Relaxed structures: Fm-3m Ir(111) on P63/mmc Zr2InN(0001)

4 cells of Ir(111) on 3 of Zr2InN(0001), with [1-10] along [1-100]; the film is strained by +5.0% and +5.0% in the plane and −2.2% along its normal. The learned potential PET-MAD placed the film on the substrate, for up to three pairs of terminations. DFT then relaxed up to 6 Å on each side of the interface, with the rest of the substrate held and the rest of the film rigid, and the same atoms of each slab alone.

The interface (In6Ir24N6Zr12), relaxed in r2SCAN+rVV10:
48
Lattice="0 5.6905 0 -4.9281 -2.8452 0 0 0 40.32" pbc="T T F"
In -3.29 1.886 7.438
In -0.005 1.886 7.438
In -1.647 4.731 7.438
Zr -3.288 -1.897 9.932
Zr -1.645 0.948 9.932
Zr -0.003 3.793 9.932
N -3.286 0 11.154
N 0 0 11.154
N -1.643 2.845 11.154
Zr -1.643 -0.948 12.425
Zr -3.285 1.897 12.425
Zr 0 1.897 12.425
In -3.285 -1.897 14.893
In -1.643 0.948 14.893
In 0 3.794 14.893
Zr -4.926 -0.941 17.36
Zr -3.268 1.881 17.358
Zr -1.652 4.728 17.358
N -4.927 2.839 18.521
N -3.282 -0.009 18.622
N -1.638 2.838 18.63
Zr -1.605 0.914 19.891
Zr -4.915 0.985 19.89
Zr -3.324 3.765 19.89
Ir 0 5.69 22.12
Ir -2.596 1.557 22.155
Ir -0.071 2.669 22.166
Ir -2.293 4.317 22.16
Ir -4.012 -1.437 24.323
Ir -1.644 0.117 24.326
Ir -4.18 1.378 24.33
Ir -1.648 2.865 24.357
Ir -3.277 0.016 26.479
Ir -0.784 1.452 26.474
Ir -3.294 2.83 26.475
Ir -0.848 4.313 26.471
Ir -4.917 -2.81 28.647
Ir -2.452 -1.388 28.647
Ir -4.917 0.035 28.647
Ir -2.452 1.458 28.647
Ir -4.095 -1.389 30.809
Ir -1.631 0.033 30.809
Ir -4.095 1.456 30.809
Ir -1.631 2.879 30.809
Ir -3.272 0.032 32.896
Ir -0.808 1.455 32.896
Ir -3.272 2.878 32.896
Ir -0.808 4.3 32.896

The strained slab of Fm-3m Ir(111) alone (Ir24), relaxed in r2SCAN+rVV10:
24
Lattice="0 5.6905 0 -4.9281 -2.8452 0 0 0 24" pbc="T T F"
Ir -2.478 1.388 6.68
Ir -0.013 2.811 6.68
Ir -2.478 4.235 6.68
Ir -0.013 5.657 6.68
Ir -4.109 -1.436 8.771
Ir -1.644 -0.014 8.771
Ir -4.109 1.409 8.771
Ir -1.645 2.832 8.771
Ir -3.287 -0.013 10.918
Ir -0.822 1.409 10.918
Ir -3.287 2.832 10.918
Ir -0.822 4.254 10.918
Ir -4.925 -0.004 13.097
Ir -2.46 1.419 13.097
Ir -4.925 2.841 13.097
Ir -2.46 4.264 13.097
Ir -4.103 -1.428 15.259
Ir -1.639 -0.005 15.259
Ir -4.103 1.417 15.259
Ir -1.639 2.84 15.259
Ir -3.28 -0.007 17.346
Ir -0.817 1.416 17.346
Ir -3.28 2.839 17.346
Ir -0.817 4.261 17.346
